Relaxed crystal structures

Y3TaO7 (C2221), no spin, relaxed in r2SCAN:
{"group": "C222_1", "cell": {"a": 7.505, "b": 10.491, "c": 7.431}, "sites": [["Y", "4a", -0.0325, 0, 0], ["Y", "8c", 0.2328, 0.2675, 0.742], ["Ta", "4a", 0.4982, 0, 0], ["O", "4b", 0, 0.1288, 0.25], ["O", "4b", 0, 0.567, 0.25], ["O", "4b", 0, 0.8604, 0.25], ["O", "8c", 0.2046, 0.3772, 0.0245], ["O", "8c", 0.1804, 0.3717, 0.4575]]}

Sc3WO7 (C2221), relaxed in r2SCAN:
{"group": "C222_1", "cell": {"a": 7.19, "b": 10.004, "c": 6.97}, "sites": [["Sc", "4a", 0.0399, 0, 0], ["Sc", "8c", 0.2306, 0.2637, 0.7557], ["W", "4a", 0.5043, 0, 0], ["O", "4b", 0, 0.1312, 0.25], ["O", "4b", 0, 0.5915, 0.25], ["O", "4b", 0, 0.8612, 0.25], ["O", "8c", 0.1908, 0.3694, 0.0403], ["O", "8c", 0.2107, 0.3771, 0.4699]]}

Sc3WO7 (C2), no spin, relaxed in r2SCAN:
{"group": "C2", "cell": {"a": 7.251, "b": 10.049, "c": 6.807, "beta": 89.98}, "sites": [["Sc", "4c", 0.0427, 0, 0.749], ["Sc", "4c", 0.2313, 0.2619, 0.5048], ["Sc", "4c", 0.2332, 0.7368, 0.9946], ["W", "4c", 0.5049, -0.0076, 0.7737], ["O", "2a", 0, 0.1346, 0], ["O", "2b", 0, 0.8696, 0.5], ["O", "2a", 0, 0.6092, 0], ["O", "2b", 0, 0.4224, 0.5], ["O", "2a", 0, 0.8675, 0], ["O", "2b", 0, 0.1431, 0.5], ["O", "4c", 0.1927, 0.3625, 0.7836], ["O", "4c", 0.186, 0.6214, 0.7082], ["O", "4c", 0.2099, 0.3706, 0.2252], ["O", "4c", 0.2086, 0.6151, 0.2779]]}

In3AsO7 (C2221), relaxed in r2SCAN:
{"group": "C222_1", "cell": {"a": 7.125, "b": 9.996, "c": 7.019}, "sites": [["In", "4a", 0.0196, 0, 0], ["In", "8c", 0.2379, 0.2652, 0.7522], ["As", "4a", 0.5015, 0, 0], ["O", "4b", 0, 0.1286, 0.25], ["O", "4b", 0, 0.5493, 0.25], ["O", "4b", 0, 0.86, 0.25], ["O", "8c", 0.1825, 0.3738, 0.0256], ["O", "8c", 0.1903, 0.3768, 0.4775]]}

In3AsO7 (P21/m), relaxed in r2SCAN:
{"group": "P2_1/m", "cell": {"a": 6.027, "b": 7.021, "c": 6.266, "beta": 109.13}, "sites": [["In", "2a", 0, 0, 0], ["In", "2e", 0.0403, 0.25, 0.5009], ["In", "2e", 0.5065, 0.25, 0.9974], ["As", "2d", 0.5, 0, 0.5], ["O", "2e", 0.1377, 0.25, 0.8582], ["O", "2e", 0.4299, 0.25, 0.5142], ["O", "2e", 0.882, 0.25, 0.1405], ["O", "4f", 0.196, 0.5323, 0.4611], ["O", "4f", 0.4178, 0.008, 0.1827]]}

Nd3IO7 (C2221), relaxed in r2SCAN:
{"group": "C222_1", "cell": {"a": 7.95, "b": 10.991, "c": 7.805}, "sites": [["Nd", "4a", 0.0391, 0, 0], ["Nd", "8c", 0.2343, 0.266, 0.7579], ["I", "4a", 0.5053, 0, 0], ["O", "4b", 0, 0.1317, 0.25], ["O", "4b", 0, 0.5744, 0.25], ["O", "4b", 0, 0.8622, 0.25], ["O", "8c", 0.1789, 0.3816, 0.0411], ["O", "8c", 0.2174, 0.3697, 0.4831]]}

Nd3IO7 (Cmc21), no spin, relaxed in r2SCAN:
{"group": "Cmc2_1", "cell": {"a": 7.884, "b": 10.845, "c": 7.894}, "sites": [["Nd", "4a", 0, 0.0131, 0], ["Nd", "8b", 0.2361, 0.2624, 0.2485], ["I", "4a", 0, 0.4858, 0.501], ["O", "4a", 0, 0.1346, 0.2757], ["O", "4a", 0, 0.137, 0.7225], ["O", "4a", 0, 0.4159, 0.2838], ["O", "8b", 0.1675, 0.3894, 0.964], ["O", "8b", 0.2388, 0.3707, 0.5136]]}

Bi4O7 (C2221), no spin, relaxed in r2SCAN:
{"group": "C222_1", "cell": {"a": 7.892, "b": 11.101, "c": 7.803}, "sites": [["Bi", "4a", 0.0005, 0, 0], ["Bi", "4a", 0.5361, 0, 0], ["Bi", "8c", 0.2371, 0.2428, 0.2407], ["O", "4b", 0, 0.0709, 0.25], ["O", "4b", 0, 0.3565, 0.25], ["O", "4b", 0, 0.6244, 0.25], ["O", "8c", 0.1749, 0.1349, 0.9531], ["O", "8c", 0.2117, 0.1158, 0.54]]}

Bi3TeO7 (C2221), relaxed in r2SCAN:
{"group": "C222_1", "cell": {"a": 7.931, "b": 10.955, "c": 7.758}, "sites": [["Bi", "4a", 0.0399, 0, 0], ["Bi", "8c", 0.2386, 0.2568, 0.7559], ["Te", "4a", 0.5036, 0, 0], ["O", "4b", 0, 0.1306, 0.25], ["O", "4b", 0, 0.5515, 0.25], ["O", "4b", 0, 0.8583, 0.25], ["O", "8c", 0.1711, 0.37, 0.0429], ["O", "8c", 0.2096, 0.3831, 0.4597]]}
